Relaxed structures: Co2Si on BeTe(110)

The contact is strained to fit the semiconductor's face, in one or more orientations, and the learned potential PET-MAD chose the terminations. DFT then relaxed each cell, with the semiconductor's middle held.

A periodic cell with two interfaces (Be39Co70Si36Te39), relaxed in r2SCAN:
184
Lattice="4.0024 5.6602 0 -8.0047 5.6602 0 3.9965 0.0278 42.8344" pbc="T T T"
Be -2.001 2.83 0
Be 2.001 2.83 0
Te -4.002 4.245 0
Te 0 4.245 0
Be -2.001 8.49 0
Te -4.002 9.905 0
Be -4.002 5.66 2.001
Be 0 5.66 2.001
Be 4.002 5.66 2.001
Te -6.003 7.075 2.001
Te -2.001 7.075 2.001
Te 2.001 7.075 2.001
Be -2.001 2.83 4.002
Be 2.001 2.83 4.002
Te -4.002 4.245 4.002
Te 0 4.245 4.002
Be -2.001 8.49 4.002
Te -4.002 9.905 4.002
Be -4.002 5.66 6.004
Be 0 5.66 6.004
Be 4.002 5.66 6.004
Te -6.003 7.075 6.004
Te -2.001 7.075 6.004
Te 2.001 7.075 6.004
Te -4.006 4.204 7.935
Be -1.992 2.85 7.996
Be 2.023 2.864 8.005
Te 0.01 4.251 8.001
Be -2.007 8.458 7.999
Te -3.984 9.908 7.988
Be -3.953 5.718 9.777
Be -0.083 5.799 9.868
Be 4.003 5.761 9.854
Te -5.97 7.096 10.035
Te 1.994 7.127 10.03
Te -2.056 7.162 10.021
Te -4.111 4.332 11.873
Te -0.372 4.446 11.993
Te 3.651 4.679 12.097
Be -4.84 7.058 12.269
Be -1.36 2.218 12.378
Co -2.455 4.033 13.819
Co -4.472 5.726 13.92
Co 2.968 6.333 13.946
Si -2.497 7.04 13.896
Co -4.363 8.432 13.903
Co -0.905 8.716 13.854
Co -0.593 5.825 14.016
Si 1.015 7.386 13.997
Be 1.731 1.451 14.109
Co -0.036 3.072 14.062
Si 1.872 4.282 14.137
Si -2.667 10.184 14.082
Si -3.991 4.107 15.729
Si 0.112 1.294 15.823
Co -1.854 2.383 15.805
Si -0.729 4.39 15.812
Co 3.59 4.613 15.798
Co 1.313 5.675 15.847
Co -2.465 5.857 15.805
Si -4.411 7.182 15.806
Co -2.574 8.595 15.811
Co 1.775 2.863 15.871
Co -5.989 5.529 15.932
Co -0.437 7.428 15.904
Co -2.452 4.071 17.639
Co 3.569 2.806 17.685
Co -0.166 3.028 17.653
Si 1.835 4.329 17.68
Co -0.508 5.636 17.675
Co -4.183 5.845 17.709
Co 3.005 6.324 17.683
Si -2.213 7.189 17.68
Si 0.992 7.415 17.693
Co -1.028 9.206 17.669
Si -3.057 10.292 17.725
Co 1.586 1.297 17.822
Si -3.83 4.094 19.536
Si -0.648 4.34 19.533
Co 1.31 5.703 19.525
Co -2.365 5.878 19.532
Co -0.455 7.452 19.523
Co 2.123 8.05 19.536
Si 0.132 1.286 19.566
Co 1.622 3.079 19.556
Co 3.546 4.623 19.556
Si -4.656 7.18 19.554
Co -2.684 8.524 19.553
Co -1.852 10.854 19.563
Co 1.586 1.248 21.397
Co 3.503 2.819 21.397
Co -0.18 3.008 21.397
Co -2.407 4.099 21.397
Si 1.779 4.381 21.397
Si 4.981 4.586 21.397
Co -0.475 5.638 21.397
Co -4.165 5.845 21.397
Co 2.976 6.343 21.397
Si -2.193 7.177 21.397
Si 0.951 7.455 21.397
Co -0.984 9.151 21.397
Co 1.623 3.08 23.238
Co 3.547 4.625 23.239
Si 4.135 6.947 23.228
Si -4.654 7.182 23.242
Co -2.683 8.526 23.241
Co -1.851 10.857 23.232
Si -0.647 4.342 23.262
Co 1.311 5.705 23.269
Co -2.364 5.88 23.262
Co -0.454 7.453 23.272
Co 2.124 8.051 23.257
Si 0.173 9.756 23.258
Co 1.588 1.301 24.973
Co 3.571 2.809 25.112
Co -0.164 3.031 25.142
Si 1.836 4.332 25.115
Si 4.95 4.636 25.07
Co -0.504 5.639 25.121
Co -4.181 5.849 25.087
Co 3.008 6.327 25.113
Si -2.21 7.192 25.115
Si 0.994 7.419 25.103
Co -1.026 9.209 25.127
Co -2.45 4.074 25.156
Co 1.777 2.869 26.927
Co 6.022 5.535 26.863
Co -0.433 7.432 26.894
Si -0.722 4.394 26.985
Co 3.594 4.617 27.001
Co 1.318 5.68 26.95
Co -2.461 5.859 26.992
Si 4.116 6.959 26.974
Si -4.408 7.187 26.992
Co 2.152 8.05 26.992
Co -2.57 8.599 26.987
Si 0.013 9.771 27.07
Be 1.736 1.459 28.69
Co -0.034 3.08 28.74
Si 1.877 4.287 28.662
Si 5.34 4.533 28.717
Co -0.586 5.83 28.783
Si 1.019 7.395 28.802
Co 3.65 2.778 28.899
Co -4.471 5.732 28.879
Co 2.971 6.34 28.855
Si -2.492 7.042 28.901
Co -0.903 8.722 28.948
Co -2.453 4.041 28.984
Be 2.646 7.885 30.426
Be 3.167 1.402 30.535
Te 3.654 4.69 30.708
Te -0.372 4.456 30.812
Te -0.108 10.005 30.933
Te 2.037 1.456 32.779
Te 1.995 7.146 32.785
Te -2.056 7.182 32.8
Be -0.083 5.817 32.948
Be -3.953 5.736 33.038
Be 4.004 5.778 32.96
Be 2.021 2.885 34.818
Te 0.007 4.277 34.824
Te 4.018 4.273 34.838
Be -2.009 8.48 34.826
Be 2.008 8.532 34.828
Te -0.006 9.891 34.891
Te 1.995 1.443 36.831
Be -4.008 5.688 36.831
Be -0.006 5.688 36.831
Be 3.996 5.688 36.831
Te -2.007 7.103 36.831
Te 1.995 7.103 36.831
Be 1.995 2.858 38.832
Te -0.006 4.273 38.832
Te 3.996 4.273 38.832
Be -2.007 8.518 38.832
Be 1.995 8.518 38.832
Te -0.006 9.933 38.832
Te 1.995 1.443 40.833
Be -4.008 5.688 40.833
Be -0.006 5.688 40.833
Be 3.996 5.688 40.833
Te -2.007 7.103 40.833
Te 1.995 7.103 40.833
